Relaxed crystal structures

TiSn2O6 (P-421m), relaxed in r2SCAN:
{"group": "P-42_1m", "cell": {"a": 4.702, "c": 9.39}, "sites": [["Ti", "2c", 0, 0.5, 0.0776], ["Sn", "2c", 0, 0.5, 0.413], ["Sn", "2c", 0, 0.5, 0.7568], ["O", "4e", 0.301, 0.801, 0.0735], ["O", "4e", 0.306, 0.806, 0.4145], ["O", "4e", 0.3088, 0.8088, 0.7605]]}

CaTi2SnO6 (Amm2), relaxed in r2SCAN:
{"group": "Amm2", "cell": {"a": 3.711, "b": 7.502, "c": 9.218}, "sites": [["Ca", "2a", 0, 0, 0], ["Ti", "4e", 0.5, 0.2485, 0.281], ["Sn", "2a", 0, 0, 0.4975], ["O", "2b", 0.5, 0, 0.366], ["O", "2b", 0.5, 0, 0.8191], ["O", "4d", 0, 0.2383, 0.3482], ["O", "4e", 0.5, 0.1964, 0.0974]]}
